Relaxed structures from a DFT study of Zn on Ga's site in free-standing monolayer GaTe

They can include metastable forms and reference structures, such as a clean host or a free molecule. Learned potentials proposed many of the starting structures, and made any amorphous part.

A slab (Ga71Te72Zn, charge +2, net moment 1 μB), relaxed in r2SCAN+rVV10:
144
Lattice="24.3866 0 0 -12.1933 21.1194 0 0 0 21" pbc="T T F"
Te 12.193 2.347 8.011
Te 4.08 2.365 8.035
Te 8.129 2.35 8.012
Te 16.259 2.35 8.011
Te 20.307 2.365 8.033
Te -2.034 5.888 8.011
Te 2.034 5.888 8.011
Te 6.093 5.877 8.013
Te 10.154 5.87 8.047
Te 14.234 5.87 8.048
Te 18.295 5.877 8.013
Te -4.067 9.392 8.003
Te 0 9.385 8.028
Te 4.068 9.392 8.004
Te 8.122 9.398 8.015
Te 16.266 9.399 8.017
Te -6.1 12.912 8.002
Te -2.039 12.91 8.04
Te 2.039 12.91 8.04
Te 6.1 12.912 8.003
Te 10.158 12.917 8.013
Te 14.23 12.917 8.014
Te -8.117 16.424 8.007
Te -4.072 16.438 8.026
Te 0 16.442 8.041
Te 4.072 16.438 8.028
Te 8.118 16.424 8.007
Te 12.194 16.415 8.032
Te -6.082 19.949 8.008
Te 6.083 19.949 8.008
Te -2.032 19.959 8.002
Te 2.032 19.959 8.003
Te 12.194 9.403 8.05
Te 0 2.373 8.206
Te -10.143 19.943 8.2
Te 10.144 19.943 8.2
Ga 0.001 0.004 9.337
Ga 4.147 0.038 9.31
Ga 8.141 0.008 9.279
Ga 12.193 0.001 9.272
Ga 16.246 0.008 9.279
Ga 20.241 0.039 9.31
Ga 6.122 3.542 9.286
Ga 10.163 3.508 9.273
Ga 14.225 3.508 9.273
Ga 18.266 3.542 9.286
Ga 2.099 3.583 9.315
Ga 22.287 3.583 9.314
Ga 0 7.043 9.291
Ga 12.194 7.046 9.268
Ga -4.069 7.059 9.281
Ga 4.07 7.058 9.281
Ga 8.113 7.057 9.274
Ga 16.275 7.057 9.274
Ga -6.087 10.573 9.274
Ga -2.041 10.553 9.275
Ga 2.04 10.552 9.275
Ga 6.089 10.572 9.274
Ga 10.144 10.577 9.274
Ga 14.243 10.577 9.274
Ga -8.12 14.077 9.281
Ga -4.082 14.087 9.275
Ga -0.001 14.087 9.268
Ga 4.082 14.087 9.274
Ga 8.122 14.077 9.28
Ga 12.193 14.06 9.286
Ga 10.146 17.521 9.31
Ga 14.241 17.52 9.31
Ga -6.101 17.609 9.288
Ga -2.042 17.623 9.273
Ga 2.041 17.623 9.273
Ga 6.102 17.61 9.287
Ga 4.137 0.021 11.743
Ga 8.146 0.005 11.706
Ga 12.193 0.001 11.698
Ga 16.242 0.006 11.706
Ga 20.251 0.022 11.742
Ga 6.118 3.539 11.714
Ga 10.162 3.508 11.704
Ga 14.225 3.508 11.704
Ga 18.27 3.54 11.714
Ga 2.079 3.583 11.747
Ga 22.308 3.583 11.746
Ga 0 7.045 11.719
Ga 12.194 7.046 11.708
Ga -4.07 7.065 11.708
Ga 4.07 7.064 11.708
Ga 8.113 7.057 11.705
Ga 16.275 7.057 11.705
Ga -6.087 10.574 11.7
Ga -2.041 10.555 11.706
Ga 2.041 10.554 11.705
Ga 6.089 10.572 11.7
Ga 10.144 10.577 11.705
Ga 14.243 10.577 11.706
Ga -8.117 14.076 11.707
Ga -4.08 14.087 11.705
Ga -0.001 14.087 11.706
Ga 4.08 14.086 11.704
Ga 8.118 14.076 11.707
Ga 12.193 14.065 11.714
Ga 10.138 17.539 11.742
Ga 14.25 17.538 11.742
Ga -6.099 17.609 11.716
Ga -2.041 17.622 11.704
Ga 2.04 17.622 11.703
Ga 6.1 17.609 11.716
Zn 0 0.013 11.927
Te 0 2.417 12.865
Te 10.155 5.87 12.929
Te 14.232 5.87 12.928
Te 12.193 9.401 12.927
Te -2.037 12.912 12.937
Te 2.037 12.912 12.936
Te 0 16.44 12.934
Te -10.109 19.924 12.855
Te 10.11 19.924 12.856
Te 8.136 2.35 12.972
Te 12.193 2.346 12.962
Te 16.252 2.35 12.973
Te 4.088 2.367 12.985
Te 20.299 2.368 12.985
Te -2.046 5.914 12.998
Te 2.046 5.914 12.998
Te 6.096 5.882 12.973
Te 18.292 5.882 12.973
Te -4.071 9.4 12.976
Te 0 9.397 12.959
Te 4.072 9.4 12.975
Te 8.121 9.399 12.961
Te 16.267 9.399 12.96
Te -6.095 12.906 12.977
Te 6.096 12.906 12.975
Te 10.154 12.912 12.973
Te 14.233 12.913 12.972
Te -8.102 16.404 12.997
Te -4.063 16.433 12.958
Te 4.063 16.433 12.956
Te 8.103 16.404 12.996
Te 12.193 16.408 12.984
Te -6.056 19.946 12.995
Te 6.056 19.947 12.994
Te -2.024 19.958 12.974
Te 2.024 19.958 12.973

A slab (Ga71Te72Zn, charge +2, net moment 1 μB), relaxed in r2SCAN+rVV10:
144
Lattice="24.3866 0 0 -12.1933 21.1194 0 0 0 21" pbc="T T F"
Te 8.129 2.342 8.013
Te 12.193 2.34 8.013
Te 16.257 2.343 8.01
Te 4.081 2.356 8.033
Te 20.306 2.358 8.03
Te -2.035 5.88 8.01
Te 2.035 5.88 8.011
Te 6.092 5.867 8.016
Te 10.154 5.86 8.049
Te 14.233 5.86 8.047
Te 18.294 5.868 8.014
Te -4.068 9.383 8.006
Te 0 9.375 8.031
Te 4.068 9.382 8.005
Te 8.121 9.388 8.019
Te 16.265 9.388 8.018
Te -6.1 12.902 8.003
Te -2.039 12.9 8.046
Te 2.039 12.9 8.045
Te 6.1 12.902 8.001
Te 10.157 12.907 8.012
Te 14.23 12.907 8.012
Te -8.117 16.416 8.005
Te -4.073 16.43 8.031
Te 0 16.433 8.049
Te 4.072 16.429 8.028
Te 8.117 16.415 8.002
Te 12.195 16.407 8.025
Te -6.083 19.941 8.008
Te 6.082 19.941 8.004
Te -2.032 19.952 8.007
Te 2.032 19.952 8.005
Te 12.194 9.392 8.052
Te 0 2.364 8.203
Te -10.144 19.936 8.198
Te 10.144 19.936 8.193
Ga 4.145 0.03 9.309
Ga 8.139 0.001 9.282
Ga 16.247 0.002 9.279
Ga 20.241 0.03 9.303
Ga 6.121 3.532 9.288
Ga 10.162 3.5 9.277
Ga 14.225 3.5 9.276
Ga 18.265 3.533 9.285
Ga 2.1 3.574 9.312
Ga 22.287 3.574 9.311
Ga -4.071 7.048 9.282
Ga 0 7.032 9.292
Ga 4.07 7.049 9.283
Ga 8.114 7.046 9.277
Ga 12.194 7.036 9.271
Ga 16.273 7.047 9.276
Ga -2.041 10.541 9.278
Ga 2.042 10.541 9.278
Ga -6.09 10.562 9.276
Ga 6.088 10.563 9.276
Ga 10.145 10.568 9.274
Ga 14.243 10.568 9.275
Ga -8.122 14.069 9.279
Ga -4.084 14.078 9.276
Ga 0.001 14.077 9.271
Ga 4.084 14.078 9.275
Ga 8.121 14.069 9.277
Ga 12.194 14.053 9.282
Ga 10.147 17.513 9.301
Ga 14.24 17.513 9.306
Ga -6.104 17.603 9.287
Ga -2.043 17.616 9.276
Ga 2.044 17.616 9.274
Ga 6.104 17.603 9.283
Ga 0 21.115 9.276
Ga 12.192 21.115 9.336
Ga 4.136 0.014 11.741
Ga 8.144 -0.001 11.708
Ga 16.244 0 11.706
Ga 20.251 0.015 11.735
Ga 6.117 3.53 11.716
Ga 10.162 3.5 11.708
Ga 14.225 3.5 11.707
Ga 18.269 3.531 11.713
Ga 2.08 3.574 11.744
Ga 22.307 3.574 11.743
Ga 0 7.034 11.72
Ga 8.114 7.046 11.708
Ga 12.194 7.036 11.711
Ga 16.273 7.047 11.708
Ga -4.071 7.053 11.709
Ga 4.07 7.054 11.71
Ga -2.041 10.542 11.709
Ga 2.042 10.543 11.708
Ga -6.089 10.563 11.702
Ga 6.089 10.564 11.702
Ga 10.145 10.568 11.706
Ga 14.242 10.568 11.706
Ga -8.118 14.068 11.706
Ga -4.083 14.078 11.707
Ga 0.001 14.077 11.71
Ga 4.083 14.078 11.705
Ga 8.118 14.068 11.704
Ga 12.194 14.058 11.71
Ga 10.138 17.53 11.732
Ga 14.249 17.532 11.737
Ga -6.102 17.602 11.716
Ga -2.042 17.616 11.707
Ga 2.043 17.616 11.706
Ga 6.102 17.602 11.712
Ga 0.001 21.115 11.702
Zn 0.002 0.003 11.92
Te 10.109 19.916 12.846
Te 0 2.406 12.859
Te 10.155 5.861 12.934
Te 14.232 5.861 12.935
Te 12.194 9.393 12.928
Te -2.038 12.902 12.936
Te 2.04 12.902 12.937
Te 0.001 16.433 12.932
Te -10.109 19.916 12.853
Te 8.135 2.341 12.977
Te 12.194 2.338 12.968
Te 16.253 2.341 12.975
Te 4.087 2.358 12.985
Te 20.299 2.358 12.982
Te -2.046 5.903 12.998
Te 2.046 5.904 12.999
Te 6.095 5.872 12.975
Te 18.291 5.872 12.975
Te -4.072 9.389 12.978
Te 0 9.386 12.961
Te 4.073 9.39 12.979
Te 8.121 9.39 12.96
Te 16.265 9.39 12.962
Te -6.098 12.898 12.977
Te 6.098 12.898 12.977
Te 10.154 12.906 12.969
Te 14.232 12.905 12.971
Te -8.104 16.396 12.995
Te -4.065 16.426 12.957
Te 4.067 16.426 12.955
Te 8.105 16.397 12.991
Te 12.192 16.402 12.979
Te -6.058 19.938 12.996
Te 6.059 19.938 12.992
Te -2.025 19.951 12.975
Te 2.027 19.951 12.973

A slab (Ga71Te72Zn, charge +1), relaxed in r2SCAN+rVV10:
144
Lattice="24.3866 0 0 -12.1933 21.1194 0 0 0 21" pbc="T T F"
Te 8.137 2.347 8.013
Te 12.193 2.347 8.013
Te 16.25 2.347 8.013
Te 4.084 2.357 8.037
Te 20.303 2.358 8.036
Te -2.035 5.885 8.014
Te 2.035 5.885 8.015
Te 6.101 5.872 8.013
Te 10.163 5.866 8.012
Te 14.224 5.866 8.012
Te 18.285 5.872 8.013
Te -4.065 9.388 8.013
Te 0 9.385 8.02
Te 4.065 9.388 8.013
Te 8.13 9.384 8.013
Te 12.193 9.383 8.012
Te 16.257 9.385 8.013
Te -6.094 12.903 8.012
Te -2.031 12.905 8.012
Te 2.032 12.905 8.012
Te 6.094 12.902 8.012
Te 10.159 12.897 8.011
Te 14.228 12.897 8.011
Te -8.113 16.413 8.012
Te -4.064 16.425 8.018
Te 0 16.424 8.012
Te 4.064 16.425 8.018
Te 8.113 16.412 8.012
Te 12.194 16.402 8.034
Te -6.079 19.938 8.013
Te -2.029 19.944 8.012
Te 2.029 19.944 8.012
Te 6.078 19.938 8.013
Te 0 2.366 8.204
Te -10.144 19.935 8.202
Te 10.143 19.935 8.202
Ga -0.001 -0.001 9.339
Ga 4.148 0.029 9.309
Ga 8.147 0.005 9.279
Ga 12.193 0.003 9.273
Ga 16.239 0.005 9.279
Ga 20.237 0.029 9.307
Ga 6.13 3.538 9.285
Ga 10.168 3.524 9.276
Ga 14.219 3.524 9.276
Ga 18.256 3.539 9.285
Ga 2.101 3.577 9.309
Ga 22.286 3.578 9.309
Ga 0 7.05 9.289
Ga 8.137 7.042 9.276
Ga 12.193 7.039 9.275
Ga 16.25 7.042 9.276
Ga 4.079 7.052 9.28
Ga 20.308 7.052 9.28
Ga -2.035 10.563 9.277
Ga 2.035 10.563 9.277
Ga 6.1 10.557 9.273
Ga 10.163 10.55 9.275
Ga 14.224 10.55 9.275
Ga 18.287 10.557 9.273
Ga 12.194 14.04 9.283
Ga -4.062 14.074 9.276
Ga 0 14.079 9.275
Ga 4.063 14.074 9.276
Ga 8.125 14.058 9.278
Ga 16.262 14.059 9.277
Ga 10.145 17.509 9.306
Ga 14.242 17.509 9.309
Ga -6.087 17.593 9.286
Ga -2.028 17.599 9.276
Ga 2.028 17.599 9.275
Ga 6.087 17.593 9.286
Ga 4.14 0.013 11.74
Ga 8.152 0.003 11.705
Ga 12.194 0.003 11.7
Ga 16.235 0.003 11.705
Ga 20.247 0.013 11.739
Ga 6.127 3.536 11.712
Ga 10.168 3.524 11.703
Ga 14.219 3.524 11.703
Ga 18.26 3.536 11.712
Ga 2.082 3.578 11.741
Ga 22.306 3.577 11.741
Ga 8.137 7.042 11.703
Ga 12.194 7.039 11.701
Ga 16.25 7.042 11.703
Ga 0 7.052 11.716
Ga 4.08 7.057 11.707
Ga 20.308 7.057 11.706
Ga -2.035 10.564 11.703
Ga 2.035 10.564 11.703
Ga 6.1 10.557 11.7
Ga 10.163 10.55 11.702
Ga 14.224 10.55 11.702
Ga 18.287 10.557 11.7
Ga 12.194 14.044 11.71
Ga -4.061 14.074 11.702
Ga 0 14.079 11.701
Ga 4.062 14.074 11.702
Ga 8.121 14.056 11.704
Ga 16.266 14.056 11.704
Ga 10.135 17.526 11.738
Ga 14.253 17.528 11.74
Ga -6.085 17.592 11.714
Ga -2.026 17.598 11.702
Ga 2.026 17.598 11.702
Ga 6.085 17.592 11.714
Zn 0 -0.001 11.915
Te 10.108 19.914 12.848
Te 0.001 2.407 12.851
Te -10.108 19.915 12.852
Te 8.142 2.346 12.971
Te 12.194 2.346 12.963
Te 16.245 2.346 12.971
Te 4.092 2.361 12.977
Te 20.296 2.361 12.976
Te -2.046 5.909 12.989
Te 2.046 5.909 12.989
Te 6.104 5.877 12.971
Te 10.164 5.867 12.965
Te 14.223 5.867 12.965
Te 18.283 5.877 12.971
Te -4.068 9.395 12.965
Te 0 9.396 12.966
Te 4.069 9.395 12.965
Te 8.13 9.385 12.962
Te 12.194 9.383 12.964
Te 16.257 9.386 12.962
Te -6.09 12.897 12.964
Te -2.03 12.907 12.964
Te 2.031 12.907 12.964
Te 6.091 12.897 12.964
Te 10.156 12.893 12.97
Te 14.232 12.894 12.969
Te -8.098 16.391 12.986
Te -4.055 16.42 12.965
Te 0 16.423 12.964
Te 4.055 16.42 12.965
Te 8.099 16.391 12.985
Te 12.193 16.394 12.974
Te -6.052 19.935 12.987
Te -2.021 19.944 12.964
Te 2.022 19.944 12.964
Te 6.053 19.935 12.987

A slab (Ga71Te72Zn, charge +1), relaxed in r2SCAN+rVV10:
144
Lattice="24.3866 0 0 -12.1933 21.1194 0 0 0 21" pbc="T T F"
Te -10.015 19.862 7.707
Te -8.041 16.316 7.757
Te -5.955 19.926 7.756
Te 4.058 2.458 7.889
Te -4.002 16.391 7.901
Te 12.095 16.378 7.891
Te 12.236 2.35 8.007
Te 8.158 2.369 7.951
Te 6.105 5.895 7.998
Te 10.178 5.874 7.995
Te 14.253 5.852 8.034
Te -4.032 9.328 8.043
Te 16.278 9.349 8.008
Te 4.062 9.387 8.022
Te 8.13 9.387 8.003
Te 12.197 9.371 7.995
Te -6.062 12.843 7.953
Te -2.001 12.872 7.993
Te 2.049 12.898 8.027
Te 6.096 12.91 8.022
Te 10.142 12.886 7.997
Te 14.222 12.872 7.951
Te 0.046 16.418 7.993
Te -1.958 19.95 7.953
Te 2.101 19.949 8.043
Te 16.311 2.341 8.1
Te 18.323 5.825 8.101
Te 2.016 5.858 8.083
Te 0.007 9.35 8.065
Te 4.1 16.44 8.064
Te 8.13 16.447 8.082
Te 20.381 2.313 8.223
Te -1.993 5.77 8.169
Te 6.201 19.962 8.168
Te 0.049 2.221 8.4
Te 10.295 19.966 8.399
Ga 4.212 0.019 8.912
Ga 14.283 17.464 8.915
Ga -6.071 17.586 9.058
Ga 6.12 3.532 9.21
Ga 10.188 3.525 9.242
Ga 14.236 10.536 9.242
Ga -8.102 14.044 9.16
Ga -4.046 14.06 9.204
Ga 12.196 14.054 9.21
Ga -2.006 17.596 9.204
Ga -4.018 21.117 9.16
Ga 12.235 0.004 9.263
Ga 14.245 3.518 9.31
Ga 4.08 7.05 9.289
Ga 8.147 7.045 9.262
Ga 12.208 7.033 9.271
Ga 16.271 7.025 9.31
Ga -2.024 10.548 9.299
Ga 10.167 10.544 9.262
Ga 18.308 10.524 9.264
Ga 2.04 10.556 9.3
Ga 6.103 10.558 9.275
Ga 0.01 14.075 9.266
Ga 4.072 14.077 9.299
Ga 8.13 14.063 9.288
Ga 2.048 17.6 9.298
Ga -11.796 20.89 9.331
Ga 16.291 0.001 9.359
Ga 2.12 3.55 9.38
Ga 18.309 3.509 9.41
Ga -4.047 7.013 9.36
Ga 0.01 7.036 9.379
Ga 10.18 17.51 9.383
Ga 6.106 17.594 9.378
Ga 20.348 0.018 9.552
Ga 22.351 3.49 9.553
Ga 4.164 0.141 11.335
Ga 14.154 17.446 11.337
Ga -6.116 17.612 11.485
Ga 8.088 0.004 11.59
Ga 6.105 3.532 11.642
Ga -4.078 14.093 11.629
Ga 12.188 14.066 11.643
Ga 16.234 14.116 11.59
Ga -2.05 17.606 11.629
Ga 12.159 0.005 11.688
Ga 10.167 3.524 11.668
Ga 14.214 3.525 11.737
Ga 8.141 7.042 11.688
Ga 12.195 7.04 11.698
Ga 16.249 7.048 11.737
Ga 4.081 7.069 11.714
Ga -2.042 10.581 11.725
Ga 2.033 10.571 11.726
Ga 6.101 10.559 11.701
Ga 10.167 10.55 11.688
Ga 14.226 10.555 11.668
Ga 18.269 10.589 11.689
Ga -0.012 14.088 11.692
Ga 4.056 14.076 11.726
Ga 8.113 14.053 11.714
Ga 2.01 17.6 11.725
Te -10.546 20.17 11.704
Ga 16.202 0.001 11.784
Ga 18.273 3.53 11.839
Ga 2.068 3.575 11.807
Ga -4.092 7.09 11.784
Ga -0.001 7.064 11.805
Ga 10.131 17.544 11.809
Ga 6.075 17.59 11.803
Ga 20.228 0.017 11.972
Ga 22.292 3.595 11.972
Zn 24.012 0.215 12.801
Te -8.189 16.54 12.764
Te -4.133 16.467 12.837
Te -6.223 19.943 12.763
Te 4.098 2.268 12.906
Te 8.116 2.327 12.887
Te 6.106 5.851 12.941
Te 10.159 5.859 12.95
Te 12.2 9.394 12.95
Te -2.065 12.947 12.946
Te 10.18 12.907 12.942
Te 14.237 12.929 12.887
Te -6.135 12.974 12.894
Te -0.05 16.437 12.945
Te 12.278 16.436 12.906
Te -2.108 19.947 12.893
Te 12.165 2.343 12.963
Te 16.214 2.349 13.046
Te 2.08 5.924 13.042
Te 14.21 5.877 12.987
Te 18.267 5.904 13.046
Te -0.004 9.432 13.012
Te 4.077 9.403 12.98
Te 8.135 9.384 12.958
Te 16.248 9.415 12.963
Te -4.097 9.457 12.996
Te 2.013 12.919 12.976
Te 6.09 12.89 12.98
Te 4.024 16.409 13.012
Te 8.102 16.358 13.042
Te 1.957 19.941 12.996
Te -2.07 5.985 13.109
Te 5.976 19.921 13.108
Te 20.271 2.376 13.204
Te 0.022 2.65 13.289
Te 9.909 19.776 13.293

A slab (Ga71Te72Zn, charge +1), relaxed in r2SCAN+rVV10:
144
Lattice="24.3866 0 0 -12.1933 21.1194 0 0 0 21" pbc="T T F"
Te 8.137 2.347 8.013
Te 12.193 2.347 8.013
Te 16.25 2.347 8.013
Te 4.085 2.357 8.035
Te 20.302 2.357 8.035
Te -2.035 5.885 8.013
Te 2.035 5.885 8.013
Te 6.102 5.872 8.013
Te 10.163 5.867 8.012
Te 14.224 5.867 8.012
Te 18.285 5.872 8.013
Te -4.065 9.389 8.012
Te 0 9.386 8.019
Te 4.065 9.389 8.012
Te 8.13 9.385 8.013
Te 12.193 9.384 8.012
Te 16.256 9.385 8.013
Te -6.094 12.903 8.013
Te -2.032 12.906 8.013
Te 2.032 12.906 8.013
Te 6.095 12.903 8.013
Te 10.159 12.898 8.013
Te 14.228 12.898 8.013
Te -8.114 16.414 8.014
Te -4.064 16.425 8.019
Te 0 16.425 8.013
Te 4.064 16.425 8.019
Te 8.114 16.413 8.014
Te 12.193 16.402 8.035
Te -6.078 19.938 8.014
Te -2.029 19.944 8.012
Te 2.029 19.944 8.013
Te 6.079 19.938 8.014
Te 0 2.367 8.202
Te -10.143 19.935 8.203
Te 10.143 19.935 8.203
Ga 0 0 9.338
Ga 4.15 0.03 9.308
Ga 8.148 0.005 9.279
Ga 12.193 0.003 9.273
Ga 16.239 0.005 9.279
Ga 20.237 0.03 9.308
Ga 6.13 3.538 9.285
Ga 10.168 3.524 9.275
Ga 14.219 3.524 9.276
Ga 18.257 3.538 9.285
Ga 2.101 3.578 9.307
Ga 22.285 3.578 9.307
Ga 8.137 7.042 9.275
Ga 12.193 7.039 9.274
Ga 16.25 7.042 9.275
Ga 0 7.05 9.287
Ga 4.079 7.052 9.279
Ga 20.307 7.052 9.279
Ga -2.035 10.563 9.276
Ga 2.035 10.563 9.276
Ga 6.1 10.557 9.273
Ga 10.162 10.55 9.276
Ga 14.224 10.551 9.276
Ga 18.287 10.557 9.273
Ga 12.193 14.04 9.285
Ga -4.063 14.074 9.276
Ga 0 14.079 9.275
Ga 4.063 14.074 9.277
Ga 8.125 14.06 9.28
Ga 16.262 14.06 9.279
Ga 10.145 17.51 9.309
Ga 14.242 17.51 9.309
Ga -6.087 17.593 9.288
Ga -2.028 17.599 9.276
Ga 2.028 17.599 9.276
Ga 6.087 17.593 9.288
Ga 4.139 0.013 11.74
Ga 8.152 0.003 11.706
Ga 12.193 0.003 11.7
Ga 16.235 0.003 11.706
Ga 20.247 0.013 11.74
Ga 6.126 3.536 11.712
Ga 10.168 3.524 11.702
Ga 14.219 3.524 11.702
Ga 18.261 3.536 11.712
Ga 2.082 3.577 11.739
Ga 22.305 3.577 11.739
Ga 8.137 7.042 11.702
Ga 12.193 7.039 11.701
Ga 16.25 7.042 11.702
Ga 0 7.052 11.714
Ga 4.079 7.057 11.706
Ga 20.308 7.057 11.705
Ga -2.035 10.564 11.703
Ga 2.035 10.564 11.703
Ga 6.1 10.557 11.7
Ga 10.163 10.551 11.702
Ga 14.224 10.551 11.702
Ga 18.287 10.557 11.7
Ga 12.193 14.045 11.712
Ga -4.061 14.074 11.703
Ga 0 14.079 11.701
Ga 4.062 14.074 11.703
Ga 8.121 14.057 11.706
Ga 16.266 14.057 11.706
Ga 10.135 17.527 11.74
Ga 14.251 17.527 11.74
Ga -6.085 17.592 11.715
Ga -2.026 17.599 11.703
Ga 2.026 17.599 11.703
Ga 6.085 17.592 11.715
Zn -12.193 21.117 11.917
Te 0 2.406 12.847
Te -10.108 19.915 12.85
Te 10.108 19.915 12.85
Te 8.142 2.347 12.97
Te 12.193 2.346 12.962
Te 16.245 2.347 12.97
Te 4.09 2.361 12.977
Te 20.297 2.361 12.977
Te -2.046 5.908 12.988
Te 2.046 5.908 12.988
Te 6.104 5.876 12.97
Te 10.164 5.867 12.965
Te 14.223 5.867 12.965
Te 18.283 5.876 12.97
Te -4.069 9.395 12.965
Te 0 9.396 12.966
Te 4.069 9.395 12.965
Te 8.129 9.385 12.963
Te 12.193 9.383 12.965
Te 16.257 9.385 12.962
Te -6.091 12.897 12.965
Te -2.03 12.906 12.965
Te 2.03 12.906 12.965
Te 6.091 12.897 12.965
Te 10.155 12.894 12.971
Te 14.231 12.894 12.971
Te -8.098 16.392 12.988
Te -4.055 16.42 12.966
Te 0 16.423 12.965
Te 4.056 16.42 12.966
Te 8.099 16.392 12.988
Te 12.193 16.395 12.978
Te -6.053 19.936 12.988
Te -2.022 19.944 12.965
Te 2.022 19.944 12.965
Te 6.053 19.936 12.988

A slab (Ga71Te72Zn, net moment 1 μB), relaxed in r2SCAN+rVV10:
144
Lattice="24.3866 0 0 -12.1933 21.1194 0 0 0 21" pbc="T T F"
Te 4.067 2.346 8.042
Te 8.128 2.346 8.023
Te 12.193 2.347 8.017
Te 16.257 2.347 8.021
Te 20.319 2.349 8.037
Te -2.033 5.872 8.021
Te 2.034 5.871 8.024
Te 6.097 5.865 8.023
Te 10.161 5.866 8.017
Te 14.225 5.866 8.016
Te 18.29 5.866 8.021
Te -4.065 9.388 8.016
Te 0 9.384 8.024
Te 4.066 9.387 8.016
Te 8.13 9.385 8.017
Te 12.194 9.386 8.016
Te 16.257 9.386 8.016
Te -6.096 12.906 8.017
Te -2.032 12.906 8.016
Te 2.032 12.906 8.016
Te 6.097 12.905 8.016
Te 10.162 12.906 8.021
Te 14.226 12.906 8.022
Te -8.126 16.424 8.025
Te -4.067 16.427 8.025
Te 0 16.426 8.016
Te 4.066 16.427 8.023
Te 8.124 16.422 8.022
Te 12.195 16.423 8.039
Te -6.092 19.944 8.025
Te -2.032 19.946 8.018
Te 2.031 19.946 8.016
Te 6.091 19.944 8.021
Te -0.001 2.351 8.123
Te -10.161 19.944 8.126
Te 10.16 19.945 8.12
Ga 4.095 0.006 9.315
Ga 8.134 -0.001 9.283
Ga 12.193 0.001 9.275
Ga 16.252 0 9.28
Ga 20.29 0.009 9.309
Ga 2.057 3.544 9.313
Ga 6.103 3.523 9.289
Ga 10.162 3.52 9.277
Ga 14.224 3.521 9.276
Ga 18.282 3.523 9.286
Ga 22.327 3.546 9.313
Ga -4.068 7.045 9.28
Ga 0 7.04 9.288
Ga 4.068 7.045 9.281
Ga 8.13 7.04 9.277
Ga 12.193 7.04 9.275
Ga 16.256 7.041 9.276
Ga -6.098 10.559 9.274
Ga -2.034 10.561 9.277
Ga 2.034 10.561 9.277
Ga 6.098 10.559 9.274
Ga 10.162 10.558 9.277
Ga 14.225 10.558 9.277
Ga -8.126 14.075 9.282
Ga -4.064 14.078 9.278
Ga 0 14.08 9.275
Ga 4.065 14.078 9.276
Ga 8.127 14.074 9.281
Ga 12.194 14.071 9.288
Ga -6.097 17.599 9.29
Ga -2.031 17.6 9.277
Ga 2.031 17.6 9.276
Ga 6.096 17.6 9.287
Ga 10.152 17.567 9.309
Ga 14.233 17.565 9.317
Ga -0.002 0.004 9.394
Ga 8.141 -0.001 11.709
Ga 12.194 0 11.7
Ga 16.248 -0.002 11.706
Ga -2.036 3.543 11.74
Ga 2.039 3.543 11.74
Ga 6.101 3.522 11.714
Ga 10.163 3.521 11.703
Ga 14.225 3.521 11.702
Ga 18.286 3.521 11.712
Ga -4.069 7.05 11.706
Ga -0.001 7.041 11.716
Ga 8.131 7.04 11.702
Ga 12.194 7.04 11.7
Ga 16.256 7.04 11.702
Ga 4.069 7.05 11.707
Ga -6.098 10.559 11.7
Ga -2.034 10.562 11.702
Ga 2.035 10.562 11.702
Ga 6.098 10.559 11.7
Ga 10.162 10.559 11.702
Ga 14.225 10.558 11.703
Ga -8.122 14.071 11.708
Ga -4.063 14.076 11.703
Ga 0 14.08 11.701
Ga 4.064 14.077 11.702
Ga 8.123 14.071 11.707
Ga 12.194 14.076 11.713
Ga -10.143 17.58 11.744
Ga -6.094 17.597 11.717
Ga -2.029 17.599 11.703
Ga 2.03 17.6 11.702
Ga 6.095 17.598 11.714
Ga 10.144 17.582 11.736
Ga -8.1 21.114 11.742
Ga 8.106 21.116 11.736
Zn 0.002 0 11.89
Te 0.001 2.394 12.946
Te -10.121 19.924 12.946
Te 10.121 19.923 12.941
Te 8.137 2.347 12.966
Te 12.194 2.346 12.96
Te 16.252 2.346 12.964
Te 4.074 2.353 12.98
Te 20.312 2.352 12.978
Te -2.044 5.896 12.982
Te 2.044 5.895 12.981
Te 6.1 5.873 12.965
Te 10.163 5.867 12.961
Te 14.224 5.867 12.96
Te 18.287 5.872 12.963
Te -4.068 9.394 12.962
Te 0 9.394 12.961
Te 4.069 9.394 12.963
Te 8.13 9.386 12.959
Te 12.193 9.385 12.961
Te 16.257 9.386 12.959
Te -6.091 12.898 12.963
Te -2.03 12.907 12.961
Te 2.031 12.907 12.961
Te 6.092 12.899 12.962
Te 10.158 12.901 12.965
Te 14.229 12.9 12.966
Te -8.108 16.4 12.984
Te -4.056 16.422 12.963
Te 0.001 16.424 12.961
Te 4.058 16.423 12.961
Te 8.111 16.403 12.978
Te 12.191 16.415 12.978
Te -6.064 19.941 12.984
Te -2.022 19.945 12.963
Te 2.025 19.945 12.962
Te 6.069 19.942 12.978
